Relaxed surfaces of SnZnSbLiO6 (R3)

Miller indices refer to the conventional cell with roughly a = 5.2 Å, c = 14.1 Å. A slab's termination, or an adsorbate's site, needn't be the most stable one. Unless it was free, the lattice is the bulk crystal's, which may come from another functional.

A (11-20) slab (4 Li, 24 O, 4 Sb, 4 Sn and 4 Zn atoms), relaxed in r2SCAN+rVV10 with the first 16 atoms held:
40
Lattice="5.5623 0 0 0.6174 7.6198 0 0 0 24.2123" pbc="T T F"
O 5.023 3.087 10.034
Li 4.348 1.017 10.811
Sb 1.29 2.642 10.811
Sn 4.867 4.963 10.811
Zn 1.79 6.576 10.811
O 1.223 4.478 11.507
O 5.272 6.81 11.719
O 2.838 1.988 11.828
O 0.213 1.928 12.384
O 4.034 4.61 12.635
O 2.55 6.897 12.656
Sn 1.777 1.153 13.433
Zn 4.262 2.766 13.433
Li 1.875 4.826 13.433
Sb 4.38 6.452 13.433
O 3.695 0.668 14.129
O 0.372 2.02 7.043
O 3.943 4.623 7.345
O 2.423 6.854 7.422
Zn 4.721 3.02 8.042
Sn 1.672 1.129 8.138
Li 1.896 4.733 8.207
Sb 4.148 6.324 8.181
O 3.686 0.633 8.559
O 2.167 2.963 9.091
O 5.82 5.779 9.119
O 3.24 5.706 9.835
O 0.952 0.781 10.032
O 2.281 3.005 14.345
O 6.001 5.747 14.262
O 0.708 0.916 15.095
O 3.539 5.948 15.298
O 5.089 3.212 15.526
Sb 1.415 2.564 16.041
Li 4.289 0.726 16.077
Sn 5.367 5.185 16.094
Zn 2.183 7.122 16.324
O 2.472 1.257 16.953
O 1.454 4.225 16.971
O 5.927 6.832 16.971

A (02-21) slab (10 Li, 60 O, 10 Sb, 10 Sn and 10 Zn atoms), relaxed in r2SCAN+rVV10 with the first 36 atoms held:
100
Lattice="5.2445 0 0 0 18.9076 0 0 0 25.5442" pbc="T T F"
O 1.017 7.762 10.935
O 3.64 17.216 10.935
O 1.846 0.75 11.06
Zn 2.622 9.378 11.073
O 4.468 10.204 11.06
Zn 0 18.832 11.073
O 3.318 2.924 11.623
O 0.696 12.378 11.623
Li 0 3.661 11.679
Li 2.622 13.115 11.679
O 1.574 5.335 11.938
O 4.196 14.789 11.938
O 3.531 7.569 12.125
O 0.909 17.023 12.125
Sb 0 6.609 12.158
Sb 2.622 16.063 12.158
Sn 2.622 1.364 12.84
Sn 0 10.818 12.84
O 4.447 0.46 12.853
O 1.825 9.913 12.853
O 1.017 2.672 13.177
O 3.64 12.126 13.177
Zn 2.622 4.288 13.315
O 4.468 5.114 13.302
Zn 0 13.742 13.315
O 1.846 14.567 13.302
O 0.696 7.287 13.865
Li 2.622 8.024 13.921
O 3.318 16.741 13.865
Li 0 17.478 13.921
O 1.574 0.244 14.18
O 4.196 9.698 14.18
Sb 0 1.518 14.399
O 3.531 2.479 14.367
Sb 2.622 10.972 14.399
O 0.909 11.933 14.367
O 4.73 17.339 6.433
O 2.18 9.366 7.142
O 4.268 6.666 7.153
O 0.53 3.974 7.325
Li 2.337 4.309 7.441
O 1.92 15.317 7.431
Sb 0.397 16.381 7.66
Sb 2.896 7.739 7.797
O 1.695 1.308 8.415
O 4.477 10.554 8.368
Sn 2.599 11.098 8.356
Sn 0.03 2.423 8.459
Zn 5.118 5.356 8.505
O 1.189 12.53 8.452
O 1.808 6.301 8.592
O 3.506 3.492 8.69
O 4.569 15.171 8.844
Zn 2.701 14.418 8.926
O 0.797 17.356 9.329
O 4.201 1.056 9.607
O 3.444 8.156 9.563
Li 2.501 18.336 9.607
O 3.524 12.615 9.68
Li 5.213 8.895 9.828
O 1.488 10.286 9.788
Sb 2.582 2.258 9.929
Sb 0.005 11.702 9.868
O 0.94 3.32 10.045
O 4.451 5.655 10.437
Sn 2.604 6.453 10.608
O 1.825 14.95 10.636
Sn 0.008 15.914 10.626
O 1.683 4.748 14.976
Sn 5.18 5.79 15.124
O 4.376 14.374 15.108
Sn 2.519 15.238 15.11
O 0.895 16.499 15.331
O 3.515 6.879 15.528
Zn 2.665 18.213 15.534
O 4.52 18.893 15.516
O 1.85 9.646 15.715
Zn 0.08 8.712 15.816
O 3.454 11.766 15.996
Li 5.164 12.784 15.997
O 0.808 2.048 16.071
O 4.25 4.561 16.489
Sb 2.499 5.499 16.579
O 0.986 6.772 16.61
O 1.469 14.229 16.557
O 3.332 16.459 16.551
Sb 5.099 15.58 16.751
O 2.209 0.06 17.344
Sn 0.243 0.218 17.296
Li 2.83 1.896 17.399
O 4.446 9.13 17.448
Sn 2.96 10.306 17.368
Zn 0.176 3.286 17.48
Zn 2.763 13.265 17.718
O 1.855 4.235 17.847
O 4.381 14.223 17.903
O 0.331 17.097 17.954
Li 2.318 17.216 18.042
O 4.581 1.679 18.256
O 2.136 11.63 18.473

A (11-20) slab (6 Li, 36 O, 6 Sb, 6 Sn and 6 Zn atoms), relaxed in r2SCAN+rVV10 with the first 23 atoms held:
60
Lattice="5.5623 0 0 0.6174 7.6198 0 0 0 29.4568" pbc="T T F"
O 5.272 6.81 11.719
O 2.838 1.988 11.828
O 0.213 1.928 12.384
O 4.034 4.61 12.635
O 2.55 6.897 12.656
Sn 1.777 1.153 13.433
Zn 4.262 2.766 13.433
Li 1.875 4.826 13.433
Sb 4.38 6.452 13.433
O 3.695 0.668 14.129
O 2.182 3 14.342
O 5.928 5.798 14.45
O 3.302 5.738 15.007
O 0.945 0.8 15.257
O 5.023 3.087 15.279
Li 4.348 1.017 16.055
Sb 1.29 2.642 16.055
Sn 4.867 4.963 16.055
Zn 1.79 6.576 16.055
O 1.223 4.478 16.751
O 5.272 6.81 16.964
O 2.838 1.988 17.072
O 0.213 1.928 17.629
O 0.356 2.398 7.213
O 3.55 4.506 7.308
O 2.112 6.838 7.4
Li 1.499 4.199 7.733
Sn 1.501 1.102 8.091
Sb 3.824 6.202 8.139
Zn 4.323 2.914 8.164
O 3.529 0.55 8.293
O 5.551 5.652 8.962
O 2.258 2.86 9.098
O 3.119 5.761 9.921
O 0.865 0.778 10.019
O 4.985 3.041 10.074
Sb 1.292 2.63 10.782
Sn 4.808 4.958 10.767
Li 4.396 1.091 10.885
Zn 1.676 6.613 10.908
O 1.17 4.478 11.459
O 4.057 4.586 17.938
O 2.617 6.829 17.937
Li 1.959 4.783 18.532
Sn 1.827 1.12 18.602
Sb 4.463 6.414 18.73
Zn 4.384 2.78 18.883
O 3.732 0.661 19.358
O 0.539 5.698 19.51
O 2.354 2.981 19.572
O 0.796 0.889 20.312
O 3.672 5.938 20.608
O 5.174 3.187 20.784
Li 4.374 0.676 21.324
Sb 1.517 2.518 21.261
Sn 5.501 5.161 21.364
Zn 2.299 7.107 21.565
O 2.578 1.227 22.185
O 1.544 4.159 22.231
O 6.061 6.812 22.23
